Relaxed structures: Fm-3m BaF2(111) on Fdd2 Ag2O3(010)

5 cells of BaF2(111) on 4 of Ag2O3(010), with [1-21] along [001]; the film is strained by −3.7% and −3.9% in the plane and +3.6% along its normal. The learned potential PET-MAD placed the film on the substrate, for up to three pairs of terminations. DFT then relaxed up to 6 Å on each side of the interface, with the rest of the substrate held and the rest of the film rigid, and the same atoms of each slab alone.

The interface (56 Ag, 30 Ba, 60 F and 84 O atoms), relaxed in r2SCAN+rVV10:
230
Lattice="7.2418 0 0 -3.6209 10.4777 0 0 0 57.6" pbc="T T F"
O 2.613 2.629 7.159
O 6.234 2.629 7.159
O 0.802 7.867 7.159
O 4.423 7.867 7.159
Ag 1.229 3.938 7.63
Ag 4.85 3.938 7.63
Ag -0.582 9.177 7.63
Ag 3.039 9.177 7.63
O 1.602 0.024 7.905
O 5.223 0.024 7.905
O -0.208 5.263 7.905
O 3.413 5.263 7.905
Ag 2.797 1.435 8.722
Ag 6.418 1.435 8.722
Ag 0.986 6.674 8.722
Ag 4.607 6.674 8.722
O 0.573 2.783 9.306
O 4.194 2.783 9.306
O -1.238 8.021 9.306
O 2.383 8.021 9.306
O 3.2 0.175 10.315
O 6.821 0.175 10.315
O 1.389 5.414 10.315
O 5.01 5.414 10.315
Ag 0 3.993 10.801
Ag 3.621 3.993 10.801
Ag -1.811 9.232 10.801
Ag 1.81 9.232 10.801
O 2.358 2.618 11.426
O 5.979 2.618 11.426
O 0.548 7.856 11.426
O 4.168 7.856 11.426
Ag -0.022 1.219 12.011
Ag 3.599 1.219 12.011
Ag -1.832 6.458 12.011
Ag 1.789 6.458 12.011
O -0.414 5.058 12.469
O 3.207 5.058 12.469
O -2.224 10.297 12.469
O 1.397 10.297 12.469
O 0.492 2.439 13.568
O 4.112 2.439 13.568
O -1.319 7.678 13.568
O 2.302 7.678 13.568
Ag -0.901 3.855 14.029
Ag 2.72 3.855 14.029
Ag -2.712 9.094 14.029
Ag 0.909 9.094 14.029
O 3.278 0 14.631
O 6.899 0 14.631
O 1.468 5.239 14.631
O 5.089 5.239 14.631
Ag 0.909 1.383 15.233
Ag 4.53 1.383 15.233
Ag -0.901 6.622 15.233
Ag 2.72 6.622 15.233
O 2.302 2.8 15.694
O 5.923 2.8 15.694
O 0.492 8.039 15.694
O 4.112 8.039 15.694
O 1.397 0.18 16.793
O 5.018 0.18 16.793
O -0.414 5.419 16.793
O 3.207 5.419 16.793
Ag 1.815 4.003 17.254
Ag 5.436 4.003 17.254
Ag 0.004 9.242 17.254
Ag 3.625 9.242 17.254
O 0.562 2.619 17.856
O 4.183 2.619 17.856
O -1.248 7.858 17.856
O 2.373 7.858 17.856
Ag 1.815 1.236 18.458
Ag 5.436 1.236 18.458
Ag 0.004 6.475 18.458
Ag 3.625 6.475 18.458
O 1.397 5.058 18.919
O 5.018 5.058 18.919
O -0.414 10.297 18.919
O 3.207 10.297 18.919
O 2.302 2.439 20.018
O 5.923 2.439 20.018
O 0.492 7.678 20.018
O 4.112 7.678 20.018
Ag 0.909 3.855 20.479
Ag 4.53 3.855 20.479
Ag -0.901 9.094 20.479
Ag 2.72 9.094 20.479
O 1.468 0 21.081
O 5.089 0 21.081
O -0.343 5.239 21.081
O 3.278 5.239 21.081
Ag 2.72 1.383 21.683
Ag 6.341 1.383 21.683
Ag 0.909 6.622 21.683
Ag 4.53 6.622 21.683
O 0.492 2.8 22.144
O 4.112 2.8 22.144
O -1.319 8.039 22.144
O 2.302 8.039 22.144
O 3.207 0.18 23.243
O 6.828 0.18 23.243
O 1.397 5.419 23.243
O 5.018 5.419 23.243
Ag 0.011 4.013 23.699
Ag 3.624 4 23.728
Ag -1.81 9.246 23.69
Ag 1.819 9.237 23.727
O 2.362 2.606 24.254
O 5.988 2.64 24.3
O 0.598 7.834 24.318
O 4.188 7.861 24.3
Ag 3.59 1.221 24.889
Ag 0.004 1.255 24.88
Ag -1.782 6.498 24.893
Ag 1.848 6.459 24.932
O -2.221 10.33 25.326
O 3.185 5.025 25.435
O -0.372 5.089 25.361
O 1.349 10.276 25.401
O 0.524 2.496 26.399
O 4.013 2.453 26.407
O -1.246 7.746 26.432
O 2.37 7.686 26.48
Ag -0.927 3.871 26.88
Ag -2.612 9.197 26.948
Ag 0.948 9.064 27.027
Ag 2.729 3.876 27.09
O 5.121 5.345 27.429
O 6.895 0.059 27.461
O -0.359 10.443 27.597
O 1.748 5.352 27.915
Ag 4.535 1.408 27.978
Ag -0.716 6.598 27.985
Ag 0.834 1.483 28.099
Ag 3.058 6.785 28.158
O 5.823 2.814 28.463
O 4.308 8.245 28.629
O 2.197 2.803 28.732
O 0.587 7.967 28.674
F -0.37 5.313 29.573
F 4.938 0.497 29.716
F 0.551 0.707 30.006
F 3.666 6.378 30.203
Ba 2.684 9.076 30.809
Ba 1.882 4.751 30.93
Ba 6.114 2.7 31.095
Ba 2.781 0.844 31.218
Ba -1.213 7.074 31.195
F 3.779 3.221 31.624
F 1.242 7.206 31.814
F -2.236 9.245 31.972
F 1.173 2.554 32.104
F 5.165 0.507 32.194
F -0.536 4.91 32.304
F 2.554 4.972 33.596
F 2.596 8.968 33.672
F 2.575 0.699 33.791
F 6.113 2.716 33.842
F -1.188 7.082 33.765
Ba 1.329 2.83 34.716
Ba 4.966 4.851 34.688
Ba 1.311 6.976 34.672
Ba 4.975 0.647 34.782
Ba -2.326 9.119 34.782
F 0.12 0.695 35.715
F 3.741 2.791 35.715
F 0.12 4.886 35.715
F 3.741 6.982 35.715
F 0.12 9.077 35.715
F 4.945 0.697 37.439
F 1.324 2.792 37.439
F 4.945 4.888 37.439
F 1.324 6.983 37.439
F -2.297 9.079 37.439
Ba 0.118 0.696 38.417
Ba 3.739 2.792 38.417
Ba 0.119 4.887 38.417
Ba 3.739 6.983 38.417
Ba 0.118 9.079 38.417
F 2.534 0.695 39.395
F 6.155 2.791 39.395
F 2.534 4.886 39.395
F -1.087 6.982 39.395
F 2.534 9.077 39.395
F 0.117 0.697 41.119
F 3.738 2.792 41.119
F 0.117 4.888 41.119
F 3.738 6.983 41.119
F 0.117 9.079 41.119
Ba 2.532 0.696 42.098
Ba 6.153 2.792 42.098
Ba 2.532 4.887 42.098
Ba -1.089 6.983 42.098
Ba 2.532 9.079 42.098
F 4.947 0.695 43.075
F 1.327 2.791 43.075
F 4.947 4.886 43.075
F 1.327 6.982 43.075
F -2.294 9.077 43.075
F 2.531 0.697 44.8
F 6.152 2.792 44.8
F 2.531 4.888 44.8
F -1.09 6.983 44.8
F 2.531 9.079 44.8
Ba 4.946 0.696 45.787
Ba 1.325 2.792 45.787
Ba 4.946 4.887 45.787
Ba 1.325 6.983 45.787
Ba -2.296 9.078 45.787
F 0.121 0.696 46.778
F 3.742 2.792 46.778
F 0.121 4.887 46.778
F 3.742 6.983 46.778
F 0.121 9.078 46.778
F 4.946 0.693 48.469
F 1.325 2.789 48.469
F 4.946 4.884 48.469
F 1.325 6.98 48.469
F -2.296 9.075 48.469
Ba 0.119 0.693 49.465
Ba 3.74 2.788 49.465
Ba 0.119 4.884 49.465
Ba 3.74 6.979 49.465
Ba 0.119 9.075 49.465
F 2.537 0.693 50.407
F 6.158 2.789 50.407
F 2.537 4.884 50.407
F -1.084 6.98 50.407
F 2.537 9.075 50.407

The strained slab of Fm-3m BaF2(111) alone (30 Ba and 60 F atoms), relaxed in r2SCAN+rVV10:
90
Lattice="7.2418 0 0 -3.6209 10.4777 0 0 0 33.6" pbc="T T F"
F 0.095 0.712 6.651
F 3.714 2.806 6.652
F 0.095 4.903 6.652
F 3.716 6.997 6.652
F 0.095 9.093 6.653
Ba 2.509 0.709 7.594
Ba 6.13 2.805 7.591
Ba 2.509 4.9 7.593
Ba -1.111 6.996 7.596
Ba 2.509 9.091 7.593
F 4.926 0.709 8.589
F 1.305 2.804 8.59
F 4.926 4.899 8.59
F 1.306 6.996 8.59
F -2.317 9.092 8.591
F 2.51 0.711 10.279
F 6.13 2.807 10.279
F 2.51 4.902 10.279
F -1.111 6.998 10.28
F 2.509 9.093 10.28
Ba 4.925 0.71 11.27
Ba 1.305 2.805 11.269
Ba 4.924 4.9 11.271
Ba 1.304 6.996 11.271
Ba -2.318 9.092 11.272
F 0.1 0.71 12.257
F 3.721 2.806 12.257
F 0.1 4.901 12.257
F 3.721 6.997 12.257
F 0.1 9.092 12.257
F 4.926 0.712 13.981
F 1.305 2.808 13.981
F 4.926 4.903 13.981
F 1.305 6.999 13.981
F -2.316 9.094 13.981
Ba 0.099 0.712 14.96
Ba 3.72 2.807 14.96
Ba 0.099 4.903 14.96
Ba 3.72 6.998 14.96
Ba 0.099 9.094 14.96
F 2.514 0.71 15.937
F 6.135 2.806 15.937
F 2.514 4.901 15.937
F -1.107 6.997 15.937
F 2.514 9.092 15.937
F 0.098 0.712 17.662
F 3.719 2.808 17.662
F 0.098 4.903 17.662
F 3.719 6.999 17.662
F 0.098 9.094 17.662
Ba 2.513 0.712 18.64
Ba 6.134 2.807 18.64
Ba 2.513 4.903 18.64
Ba -1.108 6.998 18.64
Ba 2.513 9.094 18.64
F 4.928 0.71 19.618
F 1.307 2.806 19.618
F 4.928 4.901 19.618
F 1.307 6.997 19.618
F -2.314 9.092 19.618
F 2.512 0.712 21.342
F 6.133 2.808 21.342
F 2.512 4.903 21.342
F -1.109 6.999 21.342
F 2.512 9.094 21.342
Ba 4.926 0.711 22.33
Ba 1.305 2.807 22.33
Ba 4.926 4.902 22.33
Ba 1.305 6.998 22.33
Ba -2.316 9.093 22.33
F 0.102 0.712 23.321
F 3.723 2.807 23.321
F 0.102 4.902 23.321
F 3.723 6.998 23.321
F 0.102 9.094 23.321
F 4.927 0.708 25.012
F 1.306 2.804 25.012
F 4.927 4.899 25.012
F 1.306 6.995 25.012
F -2.315 9.091 25.012
Ba 0.099 0.708 26.008
Ba 3.72 2.803 26.008
Ba 0.099 4.899 26.008
Ba 3.72 6.994 26.008
Ba 0.099 9.09 26.008
F 2.517 0.708 26.949
F 6.138 2.804 26.949
F 2.517 4.9 26.949
F -1.104 6.995 26.949
F 2.517 9.091 26.949
